Relaxed structures from a DFT study of Cl2 adsorbed on bare Ru(0001)

They can include metastable forms and reference structures, such as a clean host or a free molecule. Learned potentials proposed many of the starting structures, and made any amorphous part.

A slab (Cl2Ru64), relaxed in r2SCAN+rVV10 with the first 32 atoms held:
66
Lattice="10.788 0 0 -5.394 9.3427 0 0 0 23" pbc="T T F"
Ru 0 1.557 5
Ru 2.697 1.557 5
Ru 5.394 1.557 5
Ru 8.091 1.557 5
Ru -1.349 3.893 5
Ru 1.349 3.893 5
Ru 4.045 3.893 5
Ru 6.743 3.893 5
Ru -2.697 6.229 5
Ru 0 6.229 5
Ru 2.697 6.229 5
Ru 5.394 6.229 5
Ru -4.045 8.564 5
Ru -1.349 8.564 5
Ru 1.349 8.564 5
Ru 4.045 8.564 5
Ru 1.349 0.779 7.126
Ru 4.045 0.779 7.126
Ru 6.743 0.779 7.126
Ru 9.44 0.779 7.126
Ru 0 3.114 7.126
Ru 2.697 3.114 7.126
Ru 5.394 3.114 7.126
Ru 8.091 3.114 7.126
Ru -1.349 5.45 7.126
Ru 1.349 5.45 7.126
Ru 4.045 5.45 7.126
Ru 6.743 5.45 7.126
Ru -2.697 7.786 7.126
Ru 0 7.786 7.126
Ru 2.697 7.786 7.126
Ru 5.394 7.786 7.126
Ru 8.099 1.546 9.249
Ru 0.009 1.552 9.224
Ru -1.336 3.895 9.247
Ru 1.348 3.891 9.247
Ru 4.062 3.887 9.241
Ru 0.001 6.23 9.248
Ru 2.704 6.231 9.249
Ru 1.358 8.554 9.245
Ru 2.709 1.541 9.259
Ru 5.401 1.553 9.251
Ru 6.749 3.89 9.25
Ru -2.688 6.221 9.256
Ru 5.409 6.229 9.253
Ru -4.035 8.56 9.252
Ru -1.333 8.56 9.252
Ru 4.049 8.557 9.25
Ru 1.349 0.769 11.313
Ru 4.074 0.759 11.294
Ru 6.734 0.775 11.293
Ru 9.443 0.768 11.319
Ru -0.016 3.096 11.305
Ru 2.731 3.129 11.288
Ru 5.433 3.09 11.291
Ru 8.065 3.131 11.283
Ru -1.36 5.458 11.292
Ru 1.361 5.456 11.308
Ru 4.05 5.45 11.306
Ru 6.766 5.45 11.294
Ru -2.684 7.772 11.293
Ru -0.002 7.796 11.298
Ru 2.695 7.812 11.292
Ru 5.407 7.757 11.285
Cl 0.01 1.562 13.238
Cl 2.699 4.666 13.232

A slab (Cl2Ru64), relaxed in r2SCAN+rVV10 with the first 32 atoms held:
66
Lattice="10.788 0 0 -5.394 9.3427 0 0 0 23" pbc="T T F"
Ru 0 1.557 5
Ru 2.697 1.557 5
Ru 5.394 1.557 5
Ru 8.091 1.557 5
Ru -1.349 3.893 5
Ru 1.349 3.893 5
Ru 4.045 3.893 5
Ru 6.743 3.893 5
Ru -2.697 6.229 5
Ru 0 6.229 5
Ru 2.697 6.229 5
Ru 5.394 6.229 5
Ru -4.045 8.564 5
Ru -1.349 8.564 5
Ru 1.349 8.564 5
Ru 4.045 8.564 5
Ru 1.349 0.779 7.126
Ru 4.045 0.779 7.126
Ru 6.743 0.779 7.126
Ru 9.44 0.779 7.126
Ru 0 3.114 7.126
Ru 2.697 3.114 7.126
Ru 5.394 3.114 7.126
Ru 8.091 3.114 7.126
Ru -1.349 5.45 7.126
Ru 1.349 5.45 7.126
Ru 4.045 5.45 7.126
Ru 6.743 5.45 7.126
Ru -2.697 7.786 7.126
Ru 0 7.786 7.126
Ru 2.697 7.786 7.126
Ru 5.394 7.786 7.126
Ru 2.701 1.546 9.247
Ru 5.408 1.549 9.246
Ru 8.095 1.549 9.249
Ru 0.008 1.553 9.225
Ru 4.056 3.895 9.243
Ru 5.404 6.221 9.25
Ru -4.03 8.558 9.246
Ru 1.352 8.56 9.243
Ru 4.047 8.561 9.249
Ru -1.337 3.89 9.253
Ru 1.349 3.899 9.257
Ru 6.756 3.893 9.254
Ru -2.69 6.225 9.254
Ru 0.014 6.228 9.252
Ru 2.706 6.223 9.253
Ru -1.341 8.55 9.251
Ru 1.33 0.762 11.305
Ru 4.061 0.777 11.304
Ru 6.766 0.754 11.288
Ru 9.436 0.781 11.318
Ru -0.004 3.113 11.315
Ru 2.73 3.129 11.291
Ru 5.401 3.106 11.308
Ru 8.079 3.129 11.284
Ru -1.348 5.457 11.294
Ru 1.351 5.476 11.295
Ru 4.053 5.488 11.292
Ru 6.762 5.462 11.295
Ru 5.396 7.745 11.284
Ru -2.692 7.762 11.291
Ru 0.009 7.775 11.298
Ru 2.69 7.775 11.294
Cl 0.016 1.543 13.238
Cl 4.036 2.34 13.232

A slab (Cl2Ru64), relaxed in r2SCAN+rVV10 with the first 32 atoms held:
66
Lattice="10.788 0 0 -5.394 9.3427 0 0 0 23" pbc="T T F"
Ru 0 1.56 5
Ru 2.7 1.56 5
Ru 5.39 1.56 5
Ru 8.09 1.56 5
Ru -1.35 3.89 5
Ru 1.35 3.89 5
Ru 4.04 3.89 5
Ru 6.74 3.89 5
Ru -2.7 6.23 5
Ru 0 6.23 5
Ru 2.7 6.23 5
Ru 5.39 6.23 5
Ru -4.04 8.56 5
Ru -1.35 8.56 5
Ru 1.35 8.56 5
Ru 4.04 8.56 5
Ru 1.35 0.78 7.13
Ru 4.04 0.78 7.13
Ru 6.74 0.78 7.13
Ru 9.44 0.78 7.13
Ru 0 3.11 7.13
Ru 2.7 3.11 7.13
Ru 5.39 3.11 7.13
Ru 8.09 3.11 7.13
Ru -1.35 5.45 7.13
Ru 1.35 5.45 7.13
Ru 4.04 5.45 7.13
Ru 6.74 5.45 7.13
Ru -2.7 7.79 7.13
Ru 0 7.79 7.13
Ru 2.7 7.79 7.13
Ru 5.39 7.79 7.13
Ru -1.346 3.883 9.245
Ru 1.362 3.885 9.248
Ru 4.05 3.892 9.247
Ru 0.011 6.231 9.248
Ru -1.342 8.56 9.228
Ru 1.36 8.555 9.249
Ru 0.006 1.545 9.258
Ru 2.704 1.558 9.255
Ru 5.396 1.557 9.254
Ru 8.101 1.552 9.254
Ru 6.751 3.888 9.255
Ru -2.704 6.226 9.259
Ru 2.711 6.23 9.254
Ru 5.399 6.218 9.254
Ru -4.039 8.556 9.257
Ru 4.051 8.561 9.259
Ru 1.328 0.781 11.288
Ru 4.041 0.781 11.323
Ru 6.777 0.798 11.287
Ru 9.437 0.757 11.299
Ru 0.009 3.113 11.311
Ru 2.728 3.107 11.291
Ru 5.398 3.126 11.297
Ru 8.06 3.089 11.295
Ru -1.346 5.415 11.292
Ru 1.355 5.438 11.306
Ru 4.059 5.449 11.301
Ru 6.719 5.435 11.297
Ru -2.7 7.789 11.317
Ru 0.004 7.809 11.307
Ru 2.718 7.794 11.296
Ru 5.386 7.782 11.297
Cl -0.01 4.677 13.233
Cl -1.33 8.553 13.238

A slab (Cl2Ru64), relaxed in rev-vdW-DF2 with the first 32 atoms held:
66
Lattice="10.8452 0 0 -5.4226 9.3922 0 0 0 23.1219" pbc="T T F"
Ru 0 1.565 5.027
Ru 2.711 1.565 5.027
Ru 5.423 1.565 5.027
Ru 8.134 1.565 5.027
Ru -1.356 3.914 5.027
Ru 1.356 3.914 5.027
Ru 4.066 3.914 5.027
Ru 6.779 3.914 5.027
Ru -2.711 6.262 5.027
Ru 0 6.262 5.027
Ru 2.711 6.262 5.027
Ru 5.423 6.262 5.027
Ru -4.066 8.609 5.027
Ru -1.356 8.609 5.027
Ru 1.356 8.609 5.027
Ru 4.066 8.609 5.027
Ru 1.356 0.783 7.164
Ru 4.066 0.783 7.164
Ru 6.779 0.783 7.164
Ru 9.49 0.783 7.164
Ru 0 3.131 7.164
Ru 2.711 3.131 7.164
Ru 5.423 3.131 7.164
Ru 8.134 3.131 7.164
Ru -1.356 5.479 7.164
Ru 1.356 5.479 7.164
Ru 4.066 5.479 7.164
Ru 6.779 5.479 7.164
Ru -2.711 7.827 7.164
Ru 0 7.827 7.164
Ru 2.711 7.827 7.164
Ru 5.423 7.827 7.164
Ru 0.008 1.562 9.272
Ru 2.721 1.551 9.308
Ru 5.428 1.562 9.297
Ru 8.14 1.556 9.297
Ru -1.345 3.916 9.294
Ru 1.353 3.912 9.295
Ru 4.081 3.908 9.289
Ru 6.783 3.91 9.297
Ru -2.703 6.254 9.303
Ru 0 6.263 9.296
Ru 2.717 6.265 9.296
Ru 5.435 6.263 9.3
Ru -4.058 8.606 9.3
Ru -1.342 8.607 9.299
Ru 1.364 8.6 9.291
Ru 4.069 8.603 9.298
Ru 2.745 3.143 11.35
Ru 8.106 3.148 11.344
Ru 5.434 7.798 11.346
Ru 1.358 0.772 11.374
Ru 4.093 0.764 11.354
Ru 6.769 0.778 11.353
Ru 9.49 0.772 11.378
Ru -0.019 3.117 11.367
Ru 5.461 3.107 11.351
Ru -1.367 5.486 11.353
Ru 1.363 5.487 11.368
Ru 4.073 5.481 11.366
Ru 6.799 5.48 11.354
Ru -2.7 7.815 11.354
Ru -0.002 7.837 11.359
Ru 2.708 7.856 11.353
Cl 0.01 1.57 13.295
Cl 2.712 4.689 13.288

A slab (Cl2Ru64), relaxed in vdW-DF2 with the first 32 atoms held:
66
Lattice="11.1785 0 0 -5.5893 9.6809 0 0 0 23.8326" pbc="T T F"
Ru 0 1.613 5.181
Ru 2.795 1.613 5.181
Ru 5.589 1.613 5.181
Ru 8.384 1.613 5.181
Ru -1.398 4.034 5.181
Ru 1.398 4.034 5.181
Ru 4.191 4.034 5.181
Ru 6.987 4.034 5.181
Ru -2.795 6.455 5.181
Ru 0 6.455 5.181
Ru 2.795 6.455 5.181
Ru 5.589 6.455 5.181
Ru -4.191 8.874 5.181
Ru -1.398 8.874 5.181
Ru 1.398 8.874 5.181
Ru 4.191 8.874 5.181
Ru 1.398 0.807 7.384
Ru 4.191 0.807 7.384
Ru 6.987 0.807 7.384
Ru 9.782 0.807 7.384
Ru 0 3.227 7.384
Ru 2.795 3.227 7.384
Ru 5.589 3.227 7.384
Ru 8.384 3.227 7.384
Ru -1.398 5.647 7.384
Ru 1.398 5.647 7.384
Ru 4.191 5.647 7.384
Ru 6.987 5.647 7.384
Ru -2.795 8.068 7.384
Ru 0 8.068 7.384
Ru 2.795 8.068 7.384
Ru 5.589 8.068 7.384
Ru 0.007 1.609 9.558
Ru 2.804 1.599 9.6
Ru 5.594 1.611 9.582
Ru 8.39 1.603 9.583
Ru -1.386 4.038 9.58
Ru 1.392 4.033 9.584
Ru 4.207 4.029 9.575
Ru 6.991 4.031 9.581
Ru -2.786 6.447 9.588
Ru 0 6.456 9.585
Ru 2.8 6.458 9.582
Ru 5.6 6.455 9.588
Ru -4.182 8.873 9.588
Ru -1.384 8.872 9.584
Ru 1.404 8.865 9.576
Ru 4.192 8.869 9.585
Ru 1.403 0.792 11.721
Ru 4.22 0.788 11.702
Ru 6.977 0.803 11.7
Ru 9.777 0.794 11.723
Ru -0.023 3.215 11.71
Ru 2.832 3.236 11.692
Ru 5.631 3.201 11.695
Ru 8.353 3.247 11.687
Ru 7.009 5.649 11.7
Ru -1.411 5.655 11.7
Ru 1.399 5.66 11.714
Ru 4.203 5.652 11.711
Ru 5.601 8.035 11.691
Ru -2.783 8.055 11.7
Ru -0.003 8.079 11.706
Ru 2.789 8.1 11.697
Cl 2.797 4.831 13.746
Cl 0.013 1.623 13.756

A slab (Cl2Ru64), relaxed in RPBE with the first 32 atoms held:
66
Lattice="10.939 0 0 -5.4695 9.4735 0 0 0 23.322" pbc="T T F"
Ru 0 1.579 5.07
Ru 2.735 1.579 5.07
Ru 5.47 1.579 5.07
Ru 8.204 1.579 5.07
Ru -1.368 3.947 5.07
Ru 1.368 3.947 5.07
Ru 4.102 3.947 5.07
Ru 6.837 3.947 5.07
Ru -2.735 6.316 5.07
Ru 0 6.316 5.07
Ru 2.735 6.316 5.07
Ru 5.469 6.316 5.07
Ru -4.102 8.684 5.07
Ru -1.368 8.684 5.07
Ru 1.368 8.684 5.07
Ru 4.102 8.684 5.07
Ru 1.368 0.79 7.226
Ru 4.102 0.79 7.226
Ru 6.837 0.79 7.226
Ru 9.572 0.79 7.226
Ru 0 3.158 7.226
Ru 2.735 3.158 7.226
Ru 5.469 3.158 7.226
Ru 8.204 3.158 7.226
Ru -1.368 5.526 7.226
Ru 1.368 5.526 7.226
Ru 4.102 5.526 7.226
Ru 6.837 5.526 7.226
Ru -2.735 7.895 7.226
Ru 0 7.895 7.226
Ru 2.735 7.895 7.226
Ru 5.47 7.895 7.226
Ru 0.008 1.575 9.354
Ru 2.745 1.565 9.392
Ru 5.475 1.575 9.378
Ru 8.211 1.569 9.378
Ru -1.356 3.95 9.376
Ru 1.365 3.946 9.379
Ru 4.117 3.941 9.371
Ru 6.842 3.944 9.378
Ru -2.726 6.308 9.384
Ru 0.001 6.317 9.379
Ru 2.741 6.319 9.377
Ru 5.482 6.316 9.382
Ru -4.092 8.681 9.382
Ru -1.354 8.681 9.38
Ru 1.375 8.675 9.372
Ru 4.104 8.678 9.379
Ru 4.131 0.769 11.449
Ru 6.826 0.785 11.447
Ru 5.509 3.133 11.444
Ru 2.769 3.174 11.445
Ru 8.176 3.176 11.437
Ru -1.382 5.535 11.447
Ru 6.861 5.527 11.448
Ru -2.722 7.88 11.447
Ru 2.73 7.923 11.445
Ru 5.482 7.865 11.439
Ru 1.365 0.779 11.469
Ru 9.575 0.779 11.472
Ru -0.019 3.137 11.461
Ru 1.379 5.534 11.463
Ru 4.106 5.528 11.461
Ru -0.003 7.906 11.453
Cl 0.002 1.575 13.431
Cl 2.743 4.74 13.422
